Relaxed point defects in Ga7AlO12 (P-1)

Each is one defect in a periodic cell, named by the atoms that it adds and removes. Nearby atoms may have rearranged, and its site needn't be the most stable one. Unless it was free, the lattice is the bulk crystal's, which may come from another functional.

One O vacancy (Al6Ga42O71), relaxed in r2SCAN:
119
Lattice="-5.3666 1.8142 7.8772 -12.029 7.0304 -0.0179 -17.0727 -1.7751 -7.9117" pbc="T T T"
Al -19.962 0.065 -6.274
O -21.143 1.684 -6.205
O -14.124 -0.835 -5.727
Ga -29.434 5.16 -5.603
O -23.838 2.478 -5.52
O -19.101 3.32 -5.018
O -26.591 3.356 -5.006
O -16.841 -0.268 -4.895
O -19.599 0.577 -4.503
Ga -20.546 2.256 -4.278
Ga -26.037 4.979 -4.336
O -21.808 3.924 -4.191
O -22.245 1.358 -3.78
O -14.769 1.376 -3.737
Ga -23.502 2.994 -3.671
Ga -16.067 2.979 -3.674
Ga -18.03 0.297 -3.612
Ga -10.549 0.3 -3.596
O -24.443 4.7 -3.478
O -16.981 4.673 -3.453
O -19.734 5.536 -3.048
O -27.211 5.561 -3.045
O -17.483 1.917 -2.938
O -20.219 2.804 -2.444
O -12.728 2.846 -2.419
Ga -14.628 0.14 -2.34
Ga -7.142 0.111 -2.342
Ga -28.653 4.506 -2.31
Ga -21.177 4.483 -2.312
Ga -13.817 4.396 -2.237
O -29.928 6.131 -2.211
O -22.463 6.116 -2.207
O -22.9 3.586 -1.779
O -15.47 3.561 -1.714
Al -24.091 5.203 -1.699
Al -16.642 5.183 -1.668
O -20.481 -0.195 -1.579
O -12.999 -0.181 -1.559
Ga -18.603 2.544 -1.628
Ga -11.099 2.541 -1.612
Ga -26.075 2.572 -1.643
O -5.521 -0.212 -1.542
O -8.308 0.704 -1.051
O -15.792 0.725 -1.041
O -25.509 4.201 -1.008
O -18.045 4.174 -0.981
O -10.546 4.174 -0.985
Ga -22.745 2.279 -0.454
O -28.298 5.029 -0.475
O -20.832 5.011 -0.476
O -13.304 5.006 -0.515
Ga -7.795 2.327 -0.361
Ga -15.319 2.334 -0.303
Ga -29.262 6.705 -0.32
Ga -21.781 6.688 -0.322
Ga -14.28 6.69 -0.34
O -10.987 1.342 -0.187
O -3.493 1.316 -0.199
O -18.463 1.357 -0.193
O -30.958 5.749 0.134
O -23.486 5.734 0.134
O -15.996 5.725 0.149
Ga -20.18 0.393 0.23
Ga -12.694 0.386 0.275
Ga -5.2 0.362 0.304
Ga -19.211 4.73 0.323
Ga -11.696 4.719 0.335
Ga -26.667 4.753 0.31
O -6.175 2.037 0.44
O -21.131 2.063 0.396
O -13.658 2.072 0.427
O -23.9 2.869 0.877
O -16.463 2.946 0.991
O -8.961 2.877 0.955
O -18.692 6.345 1.013
O -11.198 6.336 1.022
O -26.166 6.377 0.999
Ga -23.358 4.498 1.536
O -28.946 7.304 1.503
O -21.464 7.272 1.512
O -13.962 7.25 1.482
Al -17.869 1.898 1.648
Al -10.381 1.87 1.646
Ga -8.395 4.509 1.595
Ga -15.906 4.598 1.642
O -19.059 3.501 1.717
O -11.571 3.473 1.714
O -4.522 0.938 2.151
O -12.009 0.954 2.153
Ga -20.777 2.591 2.233
Ga -13.302 2.596 2.261
Ga -5.787 2.574 2.262
Ga -27.328 6.963 2.295
Ga -19.843 6.954 2.3
O -21.724 4.285 2.36
O -14.252 4.292 2.383
O -14.739 1.543 2.992
O -17.014 5.244 2.963
O -7.198 1.484 3.064
O -17.51 2.409 3.43
O -10.016 2.369 3.423
Ga -23.933 6.757 3.538
Ga -18.429 4.105 3.61
Ga -10.957 4.066 3.628
O -12.219 5.716 3.716
O -19.706 5.753 3.741
Ga -16.556 6.91 3.745
O -12.656 3.152 4.132
Ga -13.938 4.826 4.221
Ga -8.428 2.099 4.289
O -14.861 6.498 4.434
O -15.362 3.733 4.949
O -7.888 3.717 4.958
Ga -5.039 1.683 5.401
O -10.636 4.588 5.471
O -20.341 7.886 5.67
O -13.304 5.39 6.141
Al -14.484 6.997 6.203
O -6.152 2.427 6.738

One O vacancy (Al6Ga42O71, charge +2), loosely relaxed in r2SCAN:
119
Lattice="-5.3666 1.8142 7.8772 -6.6624 5.2162 -7.8952 -10.4104 -6.9913 -0.0165" pbc="T T T"
O -11.096 1.032 -6.913
O -5.821 4.509 -6.856
Al -12.562 0.009 -6.526
Ga -10.504 2.672 -6.282
O -13.547 1.631 -6.096
O -14.046 -0.802 -5.7
Ga -17.412 -1.884 -5.596
Ga -15.402 0.745 -5.598
O -8.844 2.495 -5.54
O -9.43 -0.203 -4.964
O -11.637 3.29 -4.964
O -16.839 -0.289 -4.886
Ga -13.991 -2.074 -4.322
Ga -5.591 2.265 -4.297
Ga -13.21 2.488 -4.289
O -6.846 3.865 -4.179
O -14.69 1.323 -3.776
O -7.394 1.286 -3.733
Ga -8.576 3.036 -3.689
Ga -18.048 0.282 -3.62
O -12.384 -2.283 -3.469
O -9.485 4.706 -3.481
Ga -9.435 0.196 -3.184
O -15.192 -1.512 -3.044
O -7.819 -1.324 -3.023
O -10.03 1.92 -3.031
O -2.533 1.924 -2.918
O -12.776 2.796 -2.457
Ga -14.624 0.093 -2.351
O -5.313 2.692 -2.409
Ga -16.633 -2.57 -2.306
Ga -6.914 0.185 -2.301
Ga -9.169 -2.607 -2.202
O -17.921 -0.93 -2.21
O -10.362 -0.961 -2.102
O -7.968 3.563 -1.767
O -10.891 -3.445 -1.728
Al -12.062 -1.824 -1.686
Ga -11.14 2.472 -1.667
Al -9.152 5.158 -1.69
Ga -14.066 -4.47 -1.609
O -20.505 -0.209 -1.61
O -12.981 -0.196 -1.588
O -5.405 -0.213 -1.488
O -8.355 0.681 -1.191
O -15.81 0.697 -1.084
O -5.993 -2.857 -0.953
O -13.49 -2.829 -1.001
O -10.56 4.122 -1.027
O -16.283 -2.055 -0.471
O -8.775 -2.075 -0.374
Ga -17.233 -0.394 -0.364
Ga -15.294 2.317 -0.396
Ga -7.84 2.311 -0.392
O -13.344 4.997 -0.437
Ga -10.733 -4.687 -0.339
Ga -2.269 -0.349 -0.267
O -18.513 1.335 -0.297
Ga -9.77 -0.409 -0.233
O -10.981 1.313 -0.207
O -3.498 1.331 -0.152
O -18.96 -1.285 0.119
O -11.482 -1.312 0.177
O -3.969 -1.337 0.198
Ga -20.214 0.369 0.196
Ga -14.638 -2.27 0.328
Ga -12.703 0.363 0.258
O -13.638 2.075 0.344
Ga -11.691 4.705 0.299
O -9.075 -4.959 0.446
Ga -7.133 -2.323 0.385
Ga -5.172 0.364 0.354
O -6.224 1.998 0.427
O -8.981 2.869 0.945
O -11.893 -4.127 0.971
O -14.178 -0.632 1.02
O -6.652 -0.685 1.051
O -9.456 0.249 1.531
O -16.963 0.264 1.469
Al -13.31 -5.126 1.646
Ga -11.331 -2.504 1.616
O -1.97 0.23 1.559
Al -10.402 1.875 1.631
Ga -8.392 4.506 1.567
O -14.508 -3.534 1.7
O -11.567 3.473 1.709
O -12.037 0.971 2.128
O -4.543 0.947 2.172
Ga -13.303 2.607 2.152
Ga -5.834 2.605 2.247
Ga -15.362 -0.043 2.325
Ga -7.819 -0.008 2.295
O -9.666 -2.75 2.39
O -17.165 -2.686 2.356
O -19.916 -1.869 2.875
O -12.456 -1.851 2.916
O -7.273 1.574 3.012
O -12.971 -4.621 3.418
O -10.078 2.348 3.443
Ga -13.911 -2.926 3.593
Ga -4.427 -0.264 3.579
Ga -11.972 -0.202 3.57
O -15.151 -1.257 3.73
O -7.746 -1.24 3.717
O -15.605 -3.828 4.119
Ga -16.862 -2.195 4.223
Ga -9.438 -2.171 4.218
Ga -8.464 2.114 4.31
O -10.395 -0.503 4.477
O -5.625 0.309 4.845
O -10.794 -3.306 4.929
O -13.563 -2.405 5.446
Ga -5.058 1.923 5.523
Ga -7.044 -0.706 5.645
O -8.316 0.879 5.714
O -8.783 -1.632 6.134
Ga -11.922 -2.639 6.197
Al -9.918 -0.05 6.249
O -16.599 -4.492 6.838

One O vacancy (Al6Ga42O71, charge +1, atomic moments summing to 0.6 μB), relaxed in r2SCAN:
119
Lattice="-5.3666 1.8142 7.8772 -6.6624 5.2162 -7.8952 -10.4104 -6.9913 -0.0165" pbc="T T T"
O -5.848 4.523 -6.864
Al -12.493 0.036 -6.278
Ga -10.504 2.7 -6.306
O -14.127 -0.841 -5.741
Ga -15.421 0.762 -5.665
Ga -17.412 -1.872 -5.579
O -8.875 2.468 -5.504
O -11.622 3.308 -4.951
O -16.836 -0.264 -4.891
O -9.374 -0.27 -4.907
O -12.141 0.571 -4.498
Ga -13.104 2.231 -4.466
Ga -14.007 -2.058 -4.325
Ga -5.602 2.256 -4.255
O -6.855 3.897 -4.159
O -7.31 1.342 -3.745
O -14.702 1.378 -3.72
Ga -18.029 0.298 -3.605
Ga -10.551 0.299 -3.608
Ga -8.561 2.987 -3.647
O -12.407 -2.308 -3.464
O -9.476 4.688 -3.457
O -15.191 -1.485 -3.036
O -10.032 1.933 -2.935
O -2.516 1.922 -2.917
O -5.279 2.758 -2.4
Ga -16.633 -2.538 -2.293
Ga -9.149 -2.543 -2.301
Ga -14.615 0.103 -2.337
Ga -7.147 0.118 -2.348
O -17.912 -0.911 -2.192
O -10.427 -0.913 -2.196
O -10.876 -3.424 -1.758
O -15.366 3.58 -1.761
Al -12.051 -1.823 -1.684
O -7.955 3.573 -1.742
Al -9.131 5.165 -1.675
Ga -14.049 -4.452 -1.619
O -20.475 -0.197 -1.581
O -12.968 -0.163 -1.574
Ga -11.175 2.52 -1.612
O -5.534 -0.212 -1.537
O -15.79 0.708 -1.063
O -13.472 -2.818 -0.991
O -8.308 0.699 -1.048
O -10.56 4.152 -0.991
O -16.274 -2.021 -0.458
O -8.806 -2.026 -0.46
O -13.355 5.007 -0.471
Ga -10.736 -4.673 -0.38
Ga -15.276 2.323 -0.366
Ga -7.812 2.327 -0.36
Ga -17.236 -0.347 -0.32
Ga -9.751 -0.337 -0.308
Ga -2.283 -0.322 -0.265
O -18.465 1.335 -0.205
O -10.97 1.326 -0.172
O -3.506 1.337 -0.167
O -18.95 -1.296 0.138
O -11.45 -1.302 0.15
O -3.982 -1.31 0.166
Ga -20.175 0.381 0.25
Ga -14.639 -2.288 0.332
Ga -7.167 -2.286 0.29
Ga -12.674 0.366 0.283
Ga -5.218 0.379 0.285
Ga -11.718 4.71 0.327
O -9.103 -4.964 0.404
O -6.183 2.043 0.442
O -13.616 2.077 0.378
O -16.452 2.887 0.928
O -11.884 -4.124 0.952
O -14.133 -0.658 1.009
O -8.969 2.869 0.967
O -6.64 -0.702 1.055
O -16.929 0.236 1.512
O -9.444 0.223 1.546
Al -13.308 -5.122 1.643
Ga -11.298 -2.495 1.587
O -1.972 0.232 1.556
Al -10.383 1.869 1.647
Ga -8.4 4.505 1.59
O -7.03 -3.561 1.663
O -14.491 -3.537 1.711
O -11.571 3.469 1.713
O -4.533 0.942 2.164
O -12.01 0.955 2.153
Ga -13.289 2.586 2.245
Ga -15.301 -0.074 2.303
Ga -7.816 -0.087 2.325
Ga -5.815 2.573 2.268
O -17.176 -2.732 2.378
O -9.651 -2.734 2.399
O -19.932 -1.865 2.887
O -12.423 -1.884 2.902
O -7.244 1.503 3.037
O -12.957 -4.644 3.422
O -10.052 2.362 3.428
Ga -13.88 -2.945 3.613
Ga -11.873 -0.259 3.568
Ga -4.396 -0.259 3.571
O -15.142 -1.3 3.703
O -7.576 -1.33 3.775
O -15.59 -3.864 4.129
Ga -16.851 -2.197 4.22
Ga -9.358 -2.239 4.258
Ga -8.452 2.137 4.272
O -10.264 -0.53 4.433
O -13.06 0.313 4.852
O -5.581 0.265 4.891
O -10.794 -3.298 4.96
O -13.569 -2.429 5.464
Ga -7.124 -0.572 5.593
Ga -5.023 1.913 5.552
O -8.355 0.929 5.706
Al -9.968 -0.009 6.215
Ga -11.937 -2.683 6.261
O -16.614 -4.489 6.817
O -11.344 -1.051 6.891

One O vacancy (Al6Ga42O71, charge +2), loosely relaxed in HSE06:
119
Lattice="-5.3666 1.8142 7.8772 -6.6624 5.2162 -7.8952 -10.4104 -6.9913 -0.0165" pbc="T T T"
O -11.096 1.033 -6.913
O -5.824 4.511 -6.859
Al -12.568 0.01 -6.535
Ga -10.511 2.669 -6.282
O -13.554 1.639 -6.105
O -14.035 -0.801 -5.692
Ga -17.404 -1.882 -5.595
Ga -15.402 0.738 -5.592
O -8.864 2.472 -5.522
O -9.407 -0.226 -4.952
O -11.638 3.278 -4.959
O -16.84 -0.291 -4.88
Ga -13.994 -2.073 -4.319
Ga -5.58 2.267 -4.29
Ga -13.224 2.5 -4.295
O -6.843 3.871 -4.182
O -14.676 1.316 -3.778
O -7.373 1.289 -3.727
Ga -8.564 3.033 -3.687
Ga -18.042 0.293 -3.62
O -12.398 -2.307 -3.454
O -9.495 4.69 -3.477
Ga -9.486 0.195 -3.198
O -15.185 -1.501 -3.044
O -7.817 -1.334 -3.027
O -10.004 1.92 -2.998
O -2.526 1.914 -2.915
O -12.768 2.811 -2.468
O -5.286 2.722 -2.417
Ga -16.622 -2.561 -2.307
Ga -14.621 0.098 -2.348
Ga -6.941 0.171 -2.3
Ga -9.17 -2.605 -2.201
O -17.924 -0.918 -2.212
O -10.363 -0.962 -2.099
O -7.953 3.568 -1.761
O -10.88 -3.451 -1.719
Al -12.069 -1.836 -1.676
Ga -11.141 2.484 -1.667
Al -9.151 5.157 -1.692
Ga -14.053 -4.472 -1.613
O -20.518 -0.213 -1.607
O -12.991 -0.211 -1.572
O -5.432 -0.218 -1.485
O -8.35 0.687 -1.175
O -15.809 0.707 -1.092
O -5.997 -2.858 -0.952
O -13.485 -2.844 -0.982
O -10.563 4.124 -1.02
O -16.268 -2.04 -0.48
O -8.761 -2.059 -0.383
Ga -17.226 -0.393 -0.368
Ga -15.297 2.317 -0.391
Ga -7.842 2.314 -0.391
O -13.336 5.01 -0.448
Ga -10.739 -4.693 -0.331
Ga -2.267 -0.346 -0.266
O -18.524 1.345 -0.301
Ga -9.766 -0.403 -0.234
O -10.993 1.322 -0.211
O -3.502 1.328 -0.158
O -18.954 -1.281 0.123
O -11.471 -1.314 0.183
O -3.965 -1.34 0.199
Ga -20.221 0.366 0.187
Ga -14.637 -2.276 0.33
Ga -12.704 0.363 0.261
Ga -5.176 0.365 0.348
Ga -11.691 4.711 0.298
Ga -7.127 -2.313 0.38
O -6.23 1.996 0.431
O -13.656 2.061 0.364
O -9.09 -4.976 0.46
O -8.979 2.881 0.934
O -11.893 -4.125 0.969
O -14.175 -0.644 1.019
O -6.649 -0.689 1.059
O -1.953 0.233 1.548
O -16.95 0.27 1.457
O -9.444 0.262 1.515
Al -13.308 -5.13 1.648
Ga -11.337 -2.507 1.617
Al -10.399 1.883 1.625
Ga -8.398 4.507 1.568
O -14.516 -3.537 1.7
O -11.571 3.482 1.706
O -12.027 0.969 2.134
O -4.536 0.932 2.171
Ga -13.296 2.606 2.16
Ga -5.837 2.599 2.243
Ga -15.355 -0.047 2.314
Ga -7.82 -0.006 2.287
O -9.685 -2.766 2.404
O -17.18 -2.707 2.361
O -19.915 -1.859 2.87
O -12.461 -1.85 2.909
O -7.271 1.564 3.008
O -12.961 -4.615 3.415
O -10.055 2.367 3.429
Ga -13.911 -2.93 3.592
Ga -4.43 -0.276 3.58
Ga -11.977 -0.207 3.569
O -15.162 -1.264 3.716
O -7.761 -1.237 3.704
O -15.601 -3.838 4.123
Ga -16.861 -2.203 4.219
Ga -9.454 -2.165 4.219
Ga -8.453 2.113 4.3
O -10.404 -0.505 4.474
O -5.626 0.307 4.839
O -10.802 -3.298 4.933
O -13.556 -2.388 5.437
Ga -5.068 1.914 5.525
Ga -7.044 -0.702 5.647
O -8.323 0.884 5.705
O -8.782 -1.633 6.135
Ga -11.926 -2.63 6.198
Al -9.922 -0.045 6.247
O -16.601 -4.488 6.833

One O vacancy (Al6Ga42O71, charge +1, atomic moments summing to 0.6 μB), loosely relaxed in HSE06:
119
Lattice="-5.3666 1.8142 7.8772 -6.6624 5.2162 -7.8952 -10.4104 -6.9913 -0.0165" pbc="T T T"
O -11.08 1.053 -6.905
O -5.83 4.522 -6.85
Al -12.544 0.029 -6.493
Ga -10.501 2.702 -6.301
O -13.577 1.64 -6.121
O -14.044 -0.813 -5.705
Ga -17.411 -1.88 -5.581
Ga -15.392 0.75 -5.609
O -8.881 2.454 -5.494
O -11.617 3.29 -4.961
O -16.833 -0.284 -4.887
O -9.416 -0.263 -4.885
Ga -13.998 -2.072 -4.316
Ga -5.586 2.241 -4.257
Ga -13.153 2.433 -4.271
O -6.853 3.887 -4.165
O -14.686 1.327 -3.763
O -7.294 1.328 -3.74
Ga -8.556 2.975 -3.651
Ga -18.03 0.295 -3.621
Ga -10.588 0.288 -3.575
O -12.396 -2.297 -3.461
O -9.492 4.661 -3.452
O -15.18 -1.482 -3.045
O -10.002 1.907 -2.925
O -2.51 1.916 -2.921
O -12.752 2.81 -2.432
O -5.256 2.764 -2.416
Ga -16.621 -2.549 -2.31
Ga -9.147 -2.539 -2.287
Ga -14.612 0.105 -2.337
Ga -7.15 0.108 -2.333
O -17.915 -0.914 -2.21
O -10.414 -0.925 -2.163
O -10.862 -3.438 -1.743
Al -12.043 -1.839 -1.661
O -7.943 3.567 -1.742
Al -9.138 5.16 -1.681
Ga -14.037 -4.465 -1.622
O -20.494 -0.203 -1.597
O -12.981 -0.198 -1.568
Ga -11.121 2.535 -1.619
O -5.538 -0.226 -1.526
O -15.793 0.721 -1.08
O -13.467 -2.839 -0.986
O -8.303 0.698 -1.036
O -10.556 4.161 -0.981
O -16.255 -2.02 -0.481
Ga -10.707 -4.678 -0.36
O -8.775 -2.033 -0.435
Ga -17.221 -0.371 -0.359
Ga -15.276 2.33 -0.373
Ga -7.803 2.326 -0.36
O -13.34 5.018 -0.445
Ga -9.748 -0.344 -0.298
Ga -2.268 -0.335 -0.285
O -18.499 1.344 -0.284
O -10.995 1.341 -0.19
O -3.502 1.324 -0.179
O -18.937 -1.278 0.138
O -11.451 -1.303 0.169
O -3.978 -1.32 0.178
Ga -20.199 0.365 0.212
Ga -14.629 -2.287 0.325
Ga -12.688 0.377 0.276
Ga -5.212 0.366 0.29
Ga -11.71 4.716 0.335
O -9.072 -4.97 0.446
Ga -7.149 -2.305 0.352
O -6.181 2.031 0.44
O -13.662 2.052 0.426
O -11.871 -4.13 0.949
O -8.969 2.884 0.944
O -14.149 -0.658 1.011
O -6.645 -0.701 1.067
O -9.458 0.244 1.528
O -1.954 0.228 1.542
O -16.927 0.276 1.464
Al -13.304 -5.135 1.634
Ga -11.303 -2.507 1.592
Al -10.391 1.881 1.637
Ga -8.399 4.506 1.585
O -14.492 -3.538 1.698
O -11.574 3.474 1.713
O -4.526 0.931 2.166
O -12.022 0.96 2.157
Ga -15.318 -0.058 2.295
Ga -7.832 -0.04 2.296
Ga -13.302 2.58 2.259
Ga -5.817 2.578 2.259
O -9.659 -2.763 2.396
O -17.176 -2.719 2.367
O -19.923 -1.859 2.879
O -12.428 -1.879 2.893
O -7.258 1.536 3.007
O -12.949 -4.633 3.409
O -10.023 2.369 3.417
Ga -13.888 -2.939 3.592
Ga -4.41 -0.268 3.581
Ga -11.904 -0.25 3.562
O -15.155 -1.284 3.691
O -7.709 -1.266 3.721
O -15.587 -3.852 4.117
Ga -16.846 -2.2 4.215
Ga -9.4 -2.2 4.235
Ga -8.437 2.114 4.289
O -10.329 -0.53 4.455
O -10.798 -3.301 4.938
O -13.076 0.32 4.853
O -5.607 0.307 4.85
O -13.572 -2.414 5.437
Ga -5.042 1.913 5.53
Ga -7.042 -0.707 5.637
O -8.328 0.9 5.706
O -8.763 -1.632 6.148
Ga -11.939 -2.639 6.2
Al -9.954 -0.021 6.226
O -16.585 -4.481 6.826
O -11.355 -1.062 6.931

One O vacancy (Al6Ga42O71), loosely relaxed in HSE06:
119
Lattice="-5.3666 1.8142 7.8772 -6.6624 5.2162 -7.8952 -10.4104 -6.9913 -0.0165" pbc="T T T"
O -11.08 1.073 -6.924
O -5.836 4.519 -6.85
Al -12.536 0.05 -6.446
Ga -10.498 2.713 -6.301
O -13.612 1.625 -6.164
O -14.065 -0.83 -5.717
Ga -17.415 -1.88 -5.58
Ga -15.384 0.765 -5.619
O -8.871 2.472 -5.503
O -11.615 3.319 -4.984
O -16.833 -0.279 -4.894
O -9.455 -0.222 -4.849
Ga -14.011 -2.071 -4.32
Ga -5.593 2.236 -4.261
Ga -12.951 2.16 -4.193
O -6.86 3.89 -4.161
O -14.706 1.311 -3.753
Ga -10.845 0.392 -3.687
O -7.287 1.332 -3.74
Ga -18.022 0.307 -3.623
Ga -8.572 2.97 -3.644
O -12.421 -2.318 -3.457
O -9.488 4.676 -3.448
O -15.191 -1.489 -3.044
O -9.974 1.906 -2.913
O -2.513 1.906 -2.923
O -12.726 2.8 -2.376
O -5.254 2.767 -2.418
Ga -16.626 -2.548 -2.303
Ga -9.173 -2.495 -2.313
Ga -14.63 0.098 -2.331
Ga -7.162 0.106 -2.341
O -17.912 -0.901 -2.206
O -10.458 -0.883 -2.206
O -10.87 -3.432 -1.75
Al -12.042 -1.822 -1.67
O -7.935 3.578 -1.729
Al -9.132 5.171 -1.677
Ga -14.036 -4.46 -1.624
O -20.487 -0.191 -1.587
Ga -11.075 2.538 -1.608
O -13.017 -0.212 -1.534
O -5.536 -0.224 -1.544
O -15.798 0.727 -1.071
O -13.468 -2.837 -0.979
O -8.295 0.702 -1.034
O -10.539 4.173 -0.963
O -16.251 -2.003 -0.477
O -8.781 -2.019 -0.461
O -13.334 5.017 -0.466
Ga -10.712 -4.67 -0.367
Ga -15.271 2.337 -0.369
Ga -7.799 2.323 -0.355
Ga -17.224 -0.352 -0.342
Ga -9.759 -0.334 -0.33
Ga -2.265 -0.343 -0.298
O -18.492 1.351 -0.27
O -10.99 1.338 -0.176
O -3.503 1.325 -0.183
O -18.933 -1.275 0.146
O -11.454 -1.301 0.169
O -3.972 -1.315 0.166
Ga -20.193 0.374 0.229
Ga -14.627 -2.273 0.333
Ga -7.159 -2.308 0.345
Ga -12.693 0.379 0.289
Ga -5.216 0.361 0.279
Ga -11.719 4.708 0.339
O -9.086 -4.972 0.44
O -13.667 2.048 0.447
O -6.171 2.038 0.434
O -11.875 -4.125 0.945
O -8.968 2.879 0.946
O -14.153 -0.65 1.036
O -6.65 -0.695 1.043
O -9.439 0.232 1.525
O -1.954 0.232 1.533
O -16.926 0.284 1.479
Al -13.305 -5.132 1.631
Ga -11.3 -2.502 1.588
Al -10.385 1.864 1.643
Ga -8.404 4.502 1.585
O -14.494 -3.532 1.702
O -11.578 3.466 1.716
O -4.523 0.939 2.163
O -12.017 0.954 2.166
Ga -7.823 -0.104 2.328
Ga -15.311 -0.013 2.321
Ga -13.329 2.571 2.286
Ga -5.818 2.566 2.261
O -9.662 -2.761 2.389
O -17.185 -2.735 2.372
O -19.932 -1.863 2.876
O -12.428 -1.88 2.889
O -7.255 1.508 3
O -12.945 -4.629 3.408
O -10.017 2.368 3.415
Ga -13.887 -2.933 3.599
Ga -11.884 -0.261 3.566
Ga -4.412 -0.269 3.578
O -15.164 -1.281 3.689
O -7.648 -1.333 3.73
O -15.587 -3.852 4.119
Ga -16.853 -2.201 4.215
Ga -9.34 -2.216 4.231
Ga -8.429 2.1 4.28
O -10.301 -0.538 4.44
O -13.069 0.319 4.838
O -10.791 -3.289 4.935
O -5.592 0.313 4.855
O -13.573 -2.394 5.434
Ga -5.034 1.915 5.537
Ga -7.024 -0.74 5.6
O -8.32 0.893 5.698
Ga -11.939 -2.637 6.204
O -8.754 -1.633 6.152
Al -9.945 -0.026 6.214
O -16.589 -4.475 6.821
O -11.358 -1.049 6.913
